Relaxed point defects in In4SbAs3 (P-43m)

Each is one defect in a periodic cell, named by the atoms that it adds and removes. Nearby atoms may have rearranged, and its site needn't be the most stable one. Unless it was free, the lattice is the bulk crystal's, which may come from another functional.

One interstitial H atom (As18HIn24Sb6, charge +1), relaxed in r2SCAN+rVV10:
49
Lattice="-6.1948 -6.1948 6.1948 -6.1948 6.1948 6.1948 -6.1948 0 -12.3895" pbc="T T T"
In -7.788 -1.587 -10.783
In -10.761 -1.639 -7.772
In -7.856 1.596 -7.785
Sb -12.386 -6.164 -6.166
As -9.215 -3.094 -6.197
Sb -12.343 0.015 -6.201
Sb -6.159 0.033 -6.241
As -9.305 3.101 -6.187
In -10.62 -4.685 -4.632
In -7.726 -1.569 -4.611
In -10.771 1.6 -4.551
H -12.686 -2.252 -3.926
As -9.237 0.003 -3.106
As -3.068 -0.01 -3.087
As -12.361 3.125 -3.105
As -6.172 3.064 -3.136
As -15.555 0.054 -3.013
As -12.104 -3.273 -2.924
In -7.725 -4.587 -1.61
In -4.561 -1.61 -1.595
In -13.912 1.615 -1.606
In -7.764 1.612 -1.603
In -10.749 4.596 -1.601
In -10.623 -1.572 -1.504
As -9.197 -3.13 0.048
Sb -12.347 -0.015 -0.012
Sb -6.177 -0.009 -0.021
As -9.269 3.093 -0.006
In -10.743 -4.619 1.596
In -13.938 -1.625 1.574
In -7.766 -1.564 1.616
In -10.764 1.601 1.594
In -4.636 1.577 1.629
In -7.786 4.608 1.581
As -6.188 -3.067 3.109
As -15.388 -0.047 3.113
As -9.284 0.002 3.106
As -3.111 -0.009 3.103
As -12.347 3.111 3.081
As -6.208 3.104 3.092
In -10.82 -1.608 4.542
In -7.76 -4.591 4.574
In -7.788 1.607 4.593
In -4.65 4.572 4.631
As -9.362 -3.16 6.147
Sb -12.353 -0.005 6.194
As -9.27 3.094 6.212
In -8.193 -1.284 7.493
In -10.814 1.64 7.802

One interstitial Ag atom (AgAs18In24Sb6, charge -1), relaxed in r2SCAN+rVV10:
49
Lattice="-6.1948 -6.1948 6.1948 -6.1948 6.1948 6.1948 -6.1948 0 -12.3895" pbc="T T T"
In -7.765 1.602 -7.754
As -9.442 -2.943 -6.329
Sb -6.197 -0.089 -6.203
As -9.29 3.094 -6.178
In -10.728 -4.565 -4.593
In -13.982 -1.591 -4.6
In -7.819 -1.644 -4.573
In -10.798 1.569 -4.612
In -13.912 4.598 -4.542
As -12.397 -3.114 -3.117
As -9.278 0.015 -3.098
As -3.004 0.104 -3.105
As -12.448 2.961 -3.064
As -6.197 3.085 -3.106
As -6.078 -2.972 -2.96
In -10.758 -1.646 -1.663
In -7.79 -4.606 -1.639
In -14.107 1.565 -1.551
In -7.79 1.615 -1.586
In -4.411 -1.485 -1.538
In -10.824 4.372 -1.548
As -9.323 -3.15 -0.032
Sb -18.54 0.013 0.019
Sb -12.353 -0.046 -0.023
Sb -6.182 0.01 -0.01
As -9.265 3.039 0.1
In -7.841 -1.6 1.514
In -10.823 -4.636 1.579
In -14.019 -1.586 1.642
In -4.601 1.627 1.566
Ag -14.016 1.658 1.611
In -7.774 4.628 1.613
In -10.815 1.6 1.684
As -6.216 -3.054 2.991
As -3.042 0.097 3.025
As -9.293 -0.038 3.102
As -6.212 3.08 3.098
As -15.608 -0.109 3.218
In -4.65 -1.467 4.381
In -7.703 -4.535 4.602
In -10.769 -1.636 4.584
In -7.83 1.602 4.603
In -4.626 4.552 4.602
As -9.269 -3.094 6.187
Sb -12.37 -0.009 6.157
Sb -6.207 -0.004 6.157
As -9.229 3.132 6.256
In -10.785 1.605 7.767
As -9.338 -0.044 9.287

One interstitial Ag atom (AgAs36In48Sb12, charge +1), relaxed in r2SCAN+rVV10:
97
Lattice="6.1948 12.3895 6.1948 6.1948 6.1948 -12.3895 -6.1948 12.3895 -6.1948" pbc="T T T"
In 1.512 20.189 -16.982
As 3.097 12.386 -15.484
As 3.063 18.566 -15.448
In 4.594 26.394 -13.984
In 1.555 16.932 -13.946
In 4.593 20.193 -13.899
Sb 6.192 12.401 -12.376
As 3.114 15.479 -12.374
Sb 0.004 18.592 -12.378
As 3.078 21.702 -12.363
Sb 6.176 24.782 -12.378
In 4.589 10.789 -10.804
In 1.586 13.988 -10.796
In 7.794 14.001 -10.784
In -1.605 16.98 -10.796
In 4.597 16.988 -10.775
In 1.597 20.188 -10.772
In 7.796 20.188 -10.775
In 4.593 23.185 -10.769
As 6.175 9.312 -9.271
As 3.117 12.408 -9.307
As 9.277 12.406 -9.268
As 0.006 15.497 -9.291
As 6.197 15.487 -9.284
As 3.105 18.59 -9.287
As 9.292 18.579 -9.289
As 6.196 21.681 -9.286
As 3.096 24.785 -9.286
As 6.184 27.863 -9.306
In 1.687 10.704 -7.888
In 4.591 7.784 -7.797
In 7.789 10.799 -7.785
In -1.601 13.986 -7.832
In 4.606 13.993 -7.786
In 1.609 16.991 -7.801
In 7.795 16.987 -7.791
In 4.6 20.189 -7.79
In 10.779 20.186 -7.797
In 1.603 23.184 -7.795
In 7.793 23.181 -7.795
In 4.591 26.379 -7.788
Sb 0.073 12.316 -6.261
As 3.114 9.277 -6.176
Sb 6.197 12.389 -6.186
As -3.142 15.524 -6.216
As 3.102 15.496 -6.199
As 9.285 15.484 -6.19
Sb 0.017 18.588 -6.207
Sb 6.191 18.575 -6.197
As 3.098 21.681 -6.196
As 9.288 21.678 -6.197
Sb 6.195 24.774 -6.198
In 1.587 7.792 -4.599
In -1.596 10.751 -4.6
In 4.604 10.797 -4.59
Ag -1.547 13.947 -4.63
In 1.647 13.986 -4.594
In 7.792 13.991 -4.591
In 4.603 16.985 -4.594
In 10.775 16.982 -4.594
In -1.604 17.062 -4.589
In 1.601 20.194 -4.597
In 7.796 20.171 -4.611
In 4.592 23.186 -4.607
As 3.114 6.209 -3.108
As 0.01 9.292 -3.083
As 6.194 9.294 -3.089
As 3.107 12.381 -3.079
As 0.029 15.526 -3.051
As 6.197 15.485 -3.095
As 3.111 18.595 -3.109
As 9.288 18.581 -3.097
As -0.004 21.678 -3.102
As 6.183 21.662 -3.121
As 3.087 24.769 -3.101
In 1.55 4.649 -1.658
In -1.604 7.796 -1.606
In 4.595 7.806 -1.594
In 1.611 10.786 -1.592
In 4.608 13.991 -1.595
In 7.793 16.985 -1.602
In 4.601 20.183 -1.592
In 1.594 23.173 -1.611
In 1.658 17.041 -1.546
As 3.102 9.29 0.01
Sb 0.021 12.371 0.017
Sb 6.198 12.379 0
As 3.109 15.47 0.014
As 9.288 15.485 -0.001
Sb 6.196 18.576 0.001
As 3.086 21.679 -0.008
In 4.596 10.795 1.6
In 7.792 13.986 1.589
In 4.594 16.993 1.601
In 1.603 20.18 1.6
As 6.186 15.47 3.087
Sb 6.181 12.366 6.179

One interstitial Cu atom (As36CuIn48Sb12, charge +1), relaxed in r2SCAN+rVV10:
97
Lattice="6.1948 12.3895 6.1948 6.1948 6.1948 -12.3895 -6.1948 12.3895 -6.1948" pbc="T T T"
In 1.409 20.235 -16.935
As 3.096 12.396 -15.477
In 4.597 13.976 -13.974
In 1.569 16.953 -14.007
In 4.608 20.223 -13.963
In 4.594 26.402 -13.98
As 3.083 9.304 -12.383
Sb -0.005 12.399 -12.389
As 3.104 15.495 -12.395
Sb 0.019 18.595 -12.406
Sb 6.19 18.592 -12.382
As 3.092 21.695 -12.374
Sb 6.183 24.782 -12.388
In 4.558 10.825 -10.797
In 1.585 14.009 -10.803
In 7.792 14.004 -10.786
In -1.603 17.006 -10.812
In 4.59 16.998 -10.786
In 1.594 20.194 -10.785
In 7.788 20.199 -10.787
In 4.591 23.195 -10.778
In 7.786 26.369 -10.789
As 3.086 6.209 -9.284
As 3.077 12.419 -9.284
As 9.292 12.41 -9.282
As 0.012 15.529 -9.299
As 6.188 15.493 -9.293
As 3.097 18.594 -9.29
As 9.281 18.59 -9.292
As 6.192 21.69 -9.288
As 3.093 24.792 -9.287
As 6.176 27.871 -9.316
As 6.133 9.366 -9.225
In 1.607 10.743 -7.856
In -1.577 13.997 -7.877
In 4.563 7.8 -7.768
In 7.811 10.827 -7.77
In 4.596 14.005 -7.788
In 1.609 17.012 -7.781
In 7.788 16.995 -7.795
In 4.596 20.196 -7.793
In 10.762 20.197 -7.795
In 1.598 23.189 -7.801
In 7.785 23.191 -7.795
In 4.588 26.391 -7.789
As 3.093 3.109 -6.195
Sb -0.005 6.198 -6.184
As 3.075 9.304 -6.172
Sb 0.047 12.387 -6.193
Sb 6.185 12.4 -6.185
As 3.099 15.499 -6.19
As 9.275 15.491 -6.19
Sb -0.007 18.593 -6.187
Sb 6.188 18.586 -6.195
Sb 12.356 18.577 -6.205
As 3.089 21.683 -6.198
As -3.102 15.479 -6.148
Cu -2.215 13.355 -5.221
In 1.587 7.791 -4.584
In -1.575 10.705 -4.594
In 4.591 10.804 -4.589
In 1.621 14.018 -4.573
In 7.783 14.002 -4.587
In -1.591 17.013 -4.567
In 4.592 17 -4.589
In 10.758 16.993 -4.593
In 1.593 20.198 -4.59
In 7.784 20.187 -4.603
In 4.582 23.191 -4.613
As 3.106 6.195 -3.091
As 0.017 9.286 -3.055
As 6.188 9.295 -3.096
As -3.096 12.435 -3.1
As 3.106 12.402 -3.086
As 0.01 15.503 -3.084
As 6.19 15.498 -3.09
As 3.094 18.594 -3.095
As 0.001 21.697 -3.088
As 6.164 21.673 -3.114
As 3.086 24.783 -3.108
In 1.574 4.589 -1.64
In 4.592 7.809 -1.592
In 1.61 10.819 -1.585
In 4.599 14.006 -1.587
In 1.61 17.007 -1.585
In 7.785 16.999 -1.599
In 4.59 20.18 -1.594
In 1.601 23.197 -1.594
Sb 0.021 6.18 0.012
As 3.095 9.3 0.007
Sb 6.193 12.385 -0.001
As 3.096 15.493 0.01
As 3.083 21.675 -0.003
In 4.591 10.803 1.605
In 7.784 14 1.583
In 4.584 16.999 1.603
As 6.177 15.472 3.089

One interstitial Al atom (AlAs36In48Sb12, charge +3), relaxed in r2SCAN+rVV10:
97
Lattice="6.1948 12.3895 6.1948 6.1948 6.1948 -12.3895 -6.1948 12.3895 -6.1948" pbc="T T T"
In 1.39 20.218 -16.952
In 1.567 16.894 -13.963
In 4.599 26.439 -13.96
In 4.567 20.221 -13.776
As 3.078 9.296 -12.377
Sb 0.002 12.395 -12.399
As 3.146 15.477 -12.385
Sb 0.043 18.611 -12.417
Sb 6.155 24.747 -12.413
Sb 6.228 12.364 -12.348
Sb 6.223 18.564 -12.347
As 3.042 21.742 -12.316
In 4.547 10.809 -10.791
In 1.586 14.003 -10.815
In 7.772 14.047 -10.781
In -1.586 17.001 -10.84
In 4.585 17.006 -10.759
In 7.787 20.197 -10.755
In 1.582 20.191 -10.741
In 4.593 23.202 -10.736
As 3.085 6.208 -9.281
As 3.084 12.43 -9.281
As 0.022 15.53 -9.316
As 6.18 15.509 -9.271
As 3.097 18.597 -9.27
As 9.288 18.593 -9.276
As 6.187 21.684 -9.274
As 3.099 24.804 -9.272
As 9.29 24.764 -9.287
As 6.2 27.863 -9.339
As 6.128 9.355 -9.228
As 9.238 12.469 -9.226
In 1.681 10.696 -7.883
In -1.578 13.977 -7.936
In 4.559 7.794 -7.773
In 7.775 10.823 -7.768
In 4.612 13.998 -7.779
In 1.606 17 -7.789
In 7.794 17.003 -7.782
In 4.596 20.196 -7.774
In 10.765 20.199 -7.78
In 1.612 23.196 -7.789
In 7.787 23.179 -7.791
In 4.605 26.398 -7.789
As 3.103 3.11 -6.203
Sb 0.009 12.374 -6.195
Sb 6.189 12.408 -6.165
As 3.119 15.519 -6.201
As 9.278 15.503 -6.173
Sb 0.027 18.622 -6.209
Sb 6.192 18.59 -6.188
Sb 12.357 18.559 -6.218
As 3.096 21.688 -6.188
As 3.089 9.292 -6.145
As -3.042 15.438 -6.092
In 1.584 7.768 -4.581
In -1.581 10.633 -4.611
In 4.61 10.801 -4.582
Al -1.567 13.955 -4.619
In 1.744 13.97 -4.605
In 7.797 14.001 -4.581
In 4.621 16.994 -4.582
In 10.762 17.003 -4.584
In -1.636 17.203 -4.56
In 1.596 20.22 -4.586
In 7.782 20.187 -4.592
In 4.595 23.193 -4.617
As -3.033 12.486 -3.152
As -0.102 15.436 -3.151
As 3.146 6.199 -3.098
As 6.188 9.306 -3.074
As 3.129 12.379 -3.051
As 6.201 15.492 -3.09
As 3.092 18.583 -3.119
As -0.005 21.699 -3.092
As 6.16 21.678 -3.095
As 3.071 24.769 -3.124
As 0.023 9.262 -3.05
In 1.566 4.64 -1.679
In -1.586 7.741 -1.59
In 4.589 7.832 -1.578
In 1.606 10.8 -1.587
In 4.634 14.007 -1.581
In 1.674 17.024 -1.552
In 7.794 16.992 -1.604
In 4.592 20.158 -1.588
In 1.596 23.189 -1.607
As 3.096 9.312 0.021
Sb 6.2 12.379 0.007
As 3.099 15.456 0.013
Sb 6.194 18.568 0.006
As 3.06 21.649 -0.022
In 4.589 10.818 1.614
In 7.792 14.007 1.567
In 4.59 16.989 1.604
In 1.592 20.13 1.581
As 6.193 15.46 3.097

One interstitial Al atom (AlAs36In48Sb12, charge +2, atomic moments summing to 0.5 μB), relaxed in r2SCAN+rVV10:
97
Lattice="6.1948 12.3895 6.1948 6.1948 6.1948 -12.3895 -6.1948 12.3895 -6.1948" pbc="T T T"
In 1.413 20.214 -16.958
As 3.097 12.384 -15.479
In 4.599 13.956 -13.97
In 1.582 16.937 -13.975
In 4.596 26.425 -13.96
In 4.571 20.213 -13.804
As 3.085 9.297 -12.381
Sb 6.215 12.367 -12.365
As 3.121 15.477 -12.381
Sb 0.024 18.598 -12.408
Sb 6.171 24.762 -12.4
Sb 6.219 18.562 -12.35
As 3.047 21.729 -12.325
In 4.554 10.815 -10.796
In 1.589 13.997 -10.813
In 7.768 14.03 -10.791
In -1.597 17.005 -10.83
In 4.579 16.991 -10.769
In 1.574 20.185 -10.755
In 7.794 20.199 -10.765
In 7.78 26.347 -10.791
In 4.592 23.205 -10.749
As 3.088 6.203 -9.283
As 3.084 12.422 -9.288
As 0.015 15.523 -9.325
As 6.185 15.504 -9.28
As 3.095 18.593 -9.28
As 9.289 18.588 -9.282
As 6.19 21.685 -9.281
As 3.093 24.797 -9.275
As 6.191 27.866 -9.31
As 6.129 9.345 -9.24
As 9.242 12.457 -9.237
In 1.664 10.716 -7.863
In -1.581 13.979 -7.922
In 4.565 7.787 -7.774
In 7.774 10.815 -7.774
In 4.609 13.995 -7.793
In 1.603 16.992 -7.799
In 7.791 16.999 -7.788
In 4.595 20.193 -7.786
In 10.769 20.199 -7.79
In 1.605 23.191 -7.791
In 7.79 23.183 -7.794
In 4.594 26.392 -7.786
As 3.098 3.107 -6.196
Sb -0.001 6.187 -6.185
As 3.095 9.285 -6.159
Sb 0.018 12.371 -6.207
Sb 6.185 12.403 -6.173
As 3.124 15.516 -6.207
As 9.276 15.501 -6.176
Sb 0.027 18.62 -6.214
Sb 6.194 18.59 -6.194
Sb 12.356 18.56 -6.213
As 3.097 21.686 -6.193
Sb 6.195 24.782 -6.2
As -3.068 15.463 -6.135
In 1.594 7.774 -4.584
In -1.586 10.658 -4.612
In 4.604 10.793 -4.588
Al -1.573 13.966 -4.619
In 1.728 13.978 -4.608
In 7.791 14.001 -4.582
In 4.615 17.001 -4.585
In 10.768 16.99 -4.578
In -1.63 17.179 -4.569
In 1.603 20.214 -4.586
In 7.79 20.184 -4.598
In 4.599 23.184 -4.614
As 3.129 6.195 -3.097
As 0.014 9.26 -3.06
As 6.188 9.302 -3.079
As 3.126 12.378 -3.06
As -3.062 12.451 -3.129
As -0.062 15.462 -3.128
As 6.196 15.494 -3.089
As 3.096 18.589 -3.11
As -0.006 21.694 -3.093
As 6.175 21.673 -3.102
As 3.074 24.767 -3.126
In 1.58 4.623 -1.646
In 4.584 7.823 -1.593
In 1.6 10.794 -1.597
In 4.618 14.007 -1.579
In 1.64 17.014 -1.575
In 7.791 16.993 -1.598
In 4.598 20.167 -1.596
In 1.599 23.184 -1.605
As 3.091 9.302 0.011
Sb 6.197 12.38 0.006
As 3.099 15.473 0.013
As 3.065 21.648 -0.017
In 4.586 10.806 1.607
In 7.784 14.006 1.578
In 4.59 16.994 1.606
As 6.189 15.469 3.098

One interstitial F atom (As18FIn24Sb6, atomic moments summing to 0.5 μB), loosely relaxed in r2SCAN+rVV10:
49
Lattice="-6.1948 -6.1948 6.1948 -6.1948 6.1948 6.1948 -6.1948 0 -12.3895" pbc="T T T"
In -7.789 -1.576 -10.754
In -7.912 1.594 -7.695
As -9.218 -3.05 -6.22
Sb -12.403 -0.029 -6.163
Sb -6.176 0.021 -6.222
As -9.387 3.091 -6.096
In -10.48 -4.9 -4.896
In -7.746 -1.563 -4.582
In -10.857 1.588 -4.533
F -12.1 -3.904 -3.996
As -6.178 -3.054 -3.068
As -9.264 0.026 -3.101
As -3.07 0.017 -3.083
As -12.408 3.11 -3.067
As -12.927 -2.514 -2.506
In -7.755 -4.579 -1.595
In -4.556 -1.576 -1.581
In -13.972 1.588 -1.601
In -7.783 1.623 -1.59
In -10.782 4.59 -1.604
In -10.678 -1.556 -1.544
As -9.261 -3.121 0.03
Sb -12.353 0.03 0.03
Sb -6.202 -0.012 -0.01
As -9.285 3.113 0.01
In -10.776 -4.611 1.61
In -13.939 -1.642 1.58
In -7.826 -1.552 1.613
In -10.797 1.647 1.629
In -4.608 1.575 1.589
In -7.781 4.612 1.605
As -12.359 -3.111 3.1
As -6.24 -3.046 3.108
As -15.396 -0.054 3.126
As -9.308 0.034 3.119
As -3.118 0.003 3.116
As -6.203 3.061 3.068
In -4.584 4.536 4.545
In -7.779 -4.567 4.62
In -10.782 -1.597 4.599
In -4.611 -1.607 4.605
In -7.78 1.598 4.622
Sb -6.211 6.101 6.11
As -9.307 -3.102 6.211
Sb -12.37 0.01 6.204
As -9.276 3.117 6.215
In -7.931 -1.503 7.802
In -10.849 1.688 7.796
As -9.399 0.105 9.304

One interstitial F atom (As36FIn48Sb12, charge -1), relaxed in r2SCAN+rVV10:
97
Lattice="6.1948 12.3895 6.1948 6.1948 6.1948 -12.3895 -6.1948 12.3895 -6.1948" pbc="T T T"
In 1.597 16.957 -13.988
As 3.106 15.477 -12.382
Sb 0.008 18.585 -12.398
As 3.089 21.676 -12.319
In 4.569 10.794 -10.793
In 1.604 13.99 -10.791
In -1.594 16.996 -10.795
In 4.605 17.011 -10.805
In 1.592 20.176 -10.761
In 4.59 23.183 -10.77
As 0.008 9.293 -9.294
As 6.121 9.286 -9.292
As 3.096 12.398 -9.284
As 0.013 15.494 -9.301
As 6.188 15.499 -9.297
As 3.094 18.571 -9.278
As 6.204 21.676 -9.295
As 3.09 24.787 -9.285
As 6.186 27.865 -9.3
In 7.878 10.703 -7.889
In 4.568 7.792 -7.787
In 1.598 10.802 -7.79
In -1.588 13.987 -7.826
In 4.625 13.98 -7.785
In 1.581 17.004 -7.768
In 7.799 16.983 -7.798
In 4.597 20.184 -7.801
In 1.596 23.178 -7.8
In 7.795 23.175 -7.798
In 4.591 26.381 -7.793
As -3.095 15.48 -6.274
As 3.096 3.098 -6.188
Sb 0.001 6.189 -6.193
As 3.092 9.298 -6.184
Sb 6.246 12.336 -6.248
Sb -0.007 12.39 -6.188
As 3.109 15.48 -6.209
As 9.296 15.496 -6.182
Sb 6.195 18.579 -6.197
As 3.091 21.669 -6.199
As 9.292 21.673 -6.206
Sb 6.196 24.773 -6.194
Sb -6.135 12.439 -6.135
Sb -0.058 18.527 -6.138
In 1.601 7.796 -4.593
In -1.596 10.761 -4.6
In 4.621 10.806 -4.611
In 1.631 13.981 -4.605
In 7.776 13.974 -4.623
In 4.59 16.983 -4.6
In 10.807 17.011 -4.612
In 1.571 20.168 -4.615
In 7.795 20.183 -4.602
In 4.589 23.17 -4.605
In -4.497 14.085 -4.502
In -1.698 16.888 -4.504
As -3.095 6.194 -3.096
As 3.108 6.203 -3.101
As 0.009 9.283 -3.089
As 6.183 9.284 -3.085
As -3.092 12.312 -3.094
As 3.112 12.377 -3.1
F -3.094 15.489 -3.11
As 0.077 15.48 -3.103
As 6.191 15.475 -3.104
As 3.105 18.594 -3.106
As 9.284 18.573 -3.095
As 0.013 21.691 -3.093
As 3.1 24.767 -3.107
In -1.687 14.083 -1.689
In 1.6 4.6 -1.628
In -1.588 7.787 -1.591
In 4.607 7.783 -1.57
In 1.585 10.817 -1.589
In 4.591 13.99 -1.599
In 1.624 16.99 -1.604
In 7.786 16.976 -1.606
In -1.598 20.212 -1.599
In 4.599 20.186 -1.605
In 1.584 23.206 -1.583
Sb -0.052 12.435 -0.052
Sb 0.011 6.18 0.01
As 3.092 9.303 -0.008
Sb 6.193 12.384 0.001
As 3.096 15.481 0.01
Sb -0.011 18.569 -0.011
As 3.09 21.67 -0.01
In 1.594 7.824 1.593
In 4.593 10.787 1.603
In 1.581 13.962 1.58
In 7.789 13.988 1.6
In 4.593 16.98 1.6
In 1.589 20.171 1.588
As 3.096 6.266 3.096
As 3.1 12.389 3.099
As 6.184 15.479 3.098
In 4.616 13.96 4.615

One interstitial Na atom (As18In24NaSb6, charge -1), relaxed in r2SCAN+rVV10:
49
Lattice="-6.1948 -6.1948 6.1948 -6.1948 6.1948 6.1948 -6.1948 0 -12.3895" pbc="T T T"
As -9.268 -0.027 -9.259
In -7.848 1.679 -7.791
In -10.768 -1.624 -7.738
Sb -12.37 -6.162 -6.186
As -9.277 -3.164 -6.182
Sb -12.354 0.038 -6.166
Sb -6.202 0.063 -6.225
As -9.298 3.207 -6.231
In -7.79 -1.585 -4.644
In -10.71 1.668 -4.623
In -14.051 -1.413 -4.519
In -10.964 -4.407 -4.402
As -12.282 3.207 -3.159
As -6.162 -3.036 -3.136
As -2.986 -0.058 -3.101
As -9.27 0.015 -3.116
As -12.506 -2.878 -2.988
As -15.55 0.122 -2.984
As -5.913 2.887 -2.94
In -13.782 1.694 -1.654
In -10.735 4.741 -1.658
In -7.765 -4.516 -1.632
In -4.568 -1.584 -1.62
In -7.771 1.57 -1.579
In -10.748 -1.53 -1.53
As -9.337 3.114 -0.097
As -9.235 -3.068 0.015
Sb -6.165 -0.024 0.011
Sb -12.429 -0.073 0.114
Na -15.49 -0.047 0.089
In -7.796 4.546 1.5
In -10.649 -4.688 1.575
In -7.78 -1.563 1.645
In -1.611 -1.587 1.569
In -10.804 1.634 1.562
In -4.523 1.552 1.581
In -13.906 -1.891 1.939
As -6.313 2.944 2.947
As -15.444 0.13 3.033
As -6.201 -3.061 3.14
As -9.329 0.018 3.09
In -4.775 4.451 4.427
In -7.787 -4.567 4.624
In -7.829 1.546 4.608
In -10.719 -1.606 4.669
Sb -12.383 0.032 6.172
As -9.3 3.089 6.186
As -9.211 -3.047 6.283
In -10.818 1.642 7.823

One interstitial Na atom (As36In48NaSb12, charge +1), relaxed in r2SCAN+rVV10:
97
Lattice="6.1948 12.3895 6.1948 6.1948 6.1948 -12.3895 -6.1948 12.3895 -6.1948" pbc="T T T"
In 1.451 20.312 -16.872
As 3.086 12.411 -15.489
As -0.004 15.512 -15.486
In 4.586 13.958 -13.957
In 1.616 17.006 -14.014
In 4.558 26.365 -13.97
As 3.08 9.311 -12.391
Sb -0.015 12.405 -12.385
As 3.116 15.511 -12.404
Sb 0.032 18.608 -12.403
As 3.11 21.693 -12.389
In 4.555 10.832 -10.807
In 1.63 13.993 -10.833
In 7.786 14.009 -10.784
In -1.608 17.029 -10.839
In 4.603 17.006 -10.789
In 1.608 20.21 -10.786
In 7.784 20.211 -10.794
In 4.599 23.208 -10.794
As 0.084 15.581 -9.378
As 3.081 6.213 -9.287
As -0.001 9.319 -9.29
As 3.097 12.421 -9.282
As 9.281 12.388 -9.3
As 6.196 15.506 -9.289
As 3.12 18.616 -9.292
As 9.28 18.609 -9.29
As 6.194 21.706 -9.295
As 3.104 24.8 -9.291
As 6.109 9.386 -9.203
As -3.101 12.412 -9.25
In -1.451 14.113 -7.902
In 4.559 7.789 -7.761
In 1.613 10.802 -7.8
In 7.809 10.834 -7.753
In 4.606 14.015 -7.789
In 1.644 17.03 -7.785
In 7.788 17.011 -7.793
In 4.607 20.218 -7.788
In 10.772 20.225 -7.808
In 1.608 23.206 -7.797
In 7.779 23.207 -7.797
In 4.601 26.407 -7.799
As 3.089 3.11 -6.197
Sb -0.018 6.219 -6.191
As 3.092 9.309 -6.174
As -3.1 9.351 -6.195
Na -3.106 12.408 -6.186
Sb 0.027 12.404 -6.187
Sb 6.19 12.416 -6.172
As -3.097 15.46 -6.192
As 3.108 15.503 -6.186
As 9.28 15.505 -6.193
Sb -0.013 18.573 -6.201
Sb 6.193 18.602 -6.189
Sb 12.357 18.606 -6.192
As 3.099 21.706 -6.189
In 1.627 7.769 -4.603
In 4.6 10.806 -4.584
In 1.615 14.022 -4.577
In 7.792 14.016 -4.58
In -1.607 16.982 -4.594
In 4.598 17.009 -4.586
In 10.764 17.001 -4.585
In 1.618 20.164 -4.631
In 7.777 20.21 -4.591
In 4.58 23.209 -4.58
In -1.452 10.691 -4.488
As -0.083 21.613 -3.182
As -0.006 3.122 -3.104
As 3.121 6.191 -3.088
As 6.206 9.309 -3.094
As -3.089 12.409 -3.137
As 3.112 12.409 -3.089
As 0.009 15.509 -3.09
As 6.194 15.507 -3.087
As 3.104 18.606 -3.086
As 0.082 9.22 -3.008
In 1.445 23.092 -1.712
In 1.611 4.591 -1.606
In 4.611 7.814 -1.604
In 1.631 10.831 -1.572
In -1.597 14.01 -1.613
In 4.603 14.015 -1.587
In 1.602 17.012 -1.595
In 7.78 17.009 -1.591
In 4.59 20.224 -1.597
Sb 0.024 6.181 0.012
As 3.099 9.291 0.001
Sb -0.005 12.409 -0.004
Sb 6.208 12.406 0.006
As 3.094 15.504 0.003
Sb 0.011 18.611 0.005
In 4.56 10.835 1.572
In 7.796 14.012 1.61
In 4.583 17.008 1.599
In 1.601 20.224 1.598

One interstitial C atom (As18CIn24Sb6, charge +2), loosely relaxed in r2SCAN+rVV10:
49
Lattice="-6.1948 -6.1948 6.1948 -6.1948 6.1948 6.1948 -6.1948 0 -12.3895" pbc="T T T"
In -7.676 1.6 -8.09
As -9.097 3.347 -6.498
As -9.243 -3.083 -6.268
Sb -12.266 0.188 -6.252
Sb -6.343 0.144 -6.144
In -10.695 -4.684 -4.762
In -13.847 -1.496 -4.702
In -10.629 1.854 -4.694
In -7.855 -1.574 -4.589
As -12.27 -3.094 -3.309
As -3.166 0.054 -3.153
As -12.356 3.186 -3.16
As -6.303 -3.09 -3.092
As -9.316 0.114 -3.145
As -6.077 3.004 -2.725
In -10.748 -1.617 -1.77
In -14.063 1.691 -1.832
In -4.635 -1.567 -1.68
In -7.861 -4.414 -1.419
In -7.904 1.535 -1.427
In -10.957 4.606 -1.427
Sb -12.695 -0.222 -0.244
Sb -6.205 -0.055 0.033
As -9.389 -2.91 0.096
As -9.542 2.964 0.087
C -14.095 -1.628 0.43
In -1.634 -1.586 1.523
In -4.589 1.622 1.525
In -10.871 -4.486 1.607
In -7.963 4.549 1.571
In -7.818 -1.524 1.72
In -11.095 1.383 1.66
In -13.941 -1.488 2.573
As -3.115 0.008 3.022
As -6.249 3.086 2.973
As -6.203 -3.062 3.126
As -9.368 0.039 3.158
As -15.68 0.191 3.405
In -7.795 -4.618 4.552
In -4.588 -1.558 4.586
In -7.819 1.67 4.565
In -10.687 -1.537 4.799
As -9.348 3.143 6.129
Sb -6.168 6.125 6.099
As -9.167 -3.098 6.238
Sb -12.512 -0.009 6.221
In -10.899 1.687 7.701
As -9.284 0.073 9.065
In -10.853 -1.477 10.459

One interstitial C atom (As18CIn24Sb6, charge +4), relaxed in r2SCAN+rVV10:
49
Lattice="-6.1948 -6.1948 6.1948 -6.1948 6.1948 6.1948 -6.1948 0 -12.3895" pbc="T T T"
In -7.91 1.54 -7.775
Sb -12.379 -6.117 -6.189
Sb -12.373 -0.096 -6.18
Sb -6.198 0.011 -6.245
As -9.335 3.079 -6.216
As -8.993 -3.498 -5.924
In -10.743 1.516 -4.664
In -4.56 1.498 -4.571
In -11.106 -4.406 -4.455
In -7.66 -1.578 -4.467
As -12.314 3.125 -3.28
As -9.297 0 -3.077
As -3.036 -0.005 -3.075
As -6.038 -2.972 -2.992
As -6.107 2.966 -3.027
As -12.625 -2.943 -2.941
In -13.982 1.599 -1.994
In -10.738 -1.674 -1.674
In -7.707 -4.413 -1.606
In -16.996 -1.549 -1.565
In -7.743 1.508 -1.567
In -4.448 -1.516 -1.482
In -11.041 4.185 -1.3
As -9.373 -3.109 0.015
Sb -6.172 -0.034 0.064
Sb -12.663 0.197 0.14
As -9.209 2.993 0.053
C -14.374 1.155 1.067
In -13.889 -1.923 1.619
In -7.861 -1.598 1.565
In -4.634 1.663 1.603
In -10.759 1.632 1.73
In -7.781 4.58 1.652
As -15.158 0.338 2.6
As -6.279 -3.182 2.976
As -3.08 0.003 3.002
As -9.288 -0.029 3.116
As -6.174 3.123 3.153
In -4.886 -1.406 4.19
In -7.815 -4.565 4.605
In -10.794 -1.587 4.596
In -7.75 1.558 4.581
Sb -12.505 -0.049 6.112
As -9.339 -3.105 6.171
As -9.238 3.038 6.187
In -10.873 1.583 7.643
In -7.926 -1.581 7.744
In -7.802 4.621 7.696
As -9.43 0.001 9.194
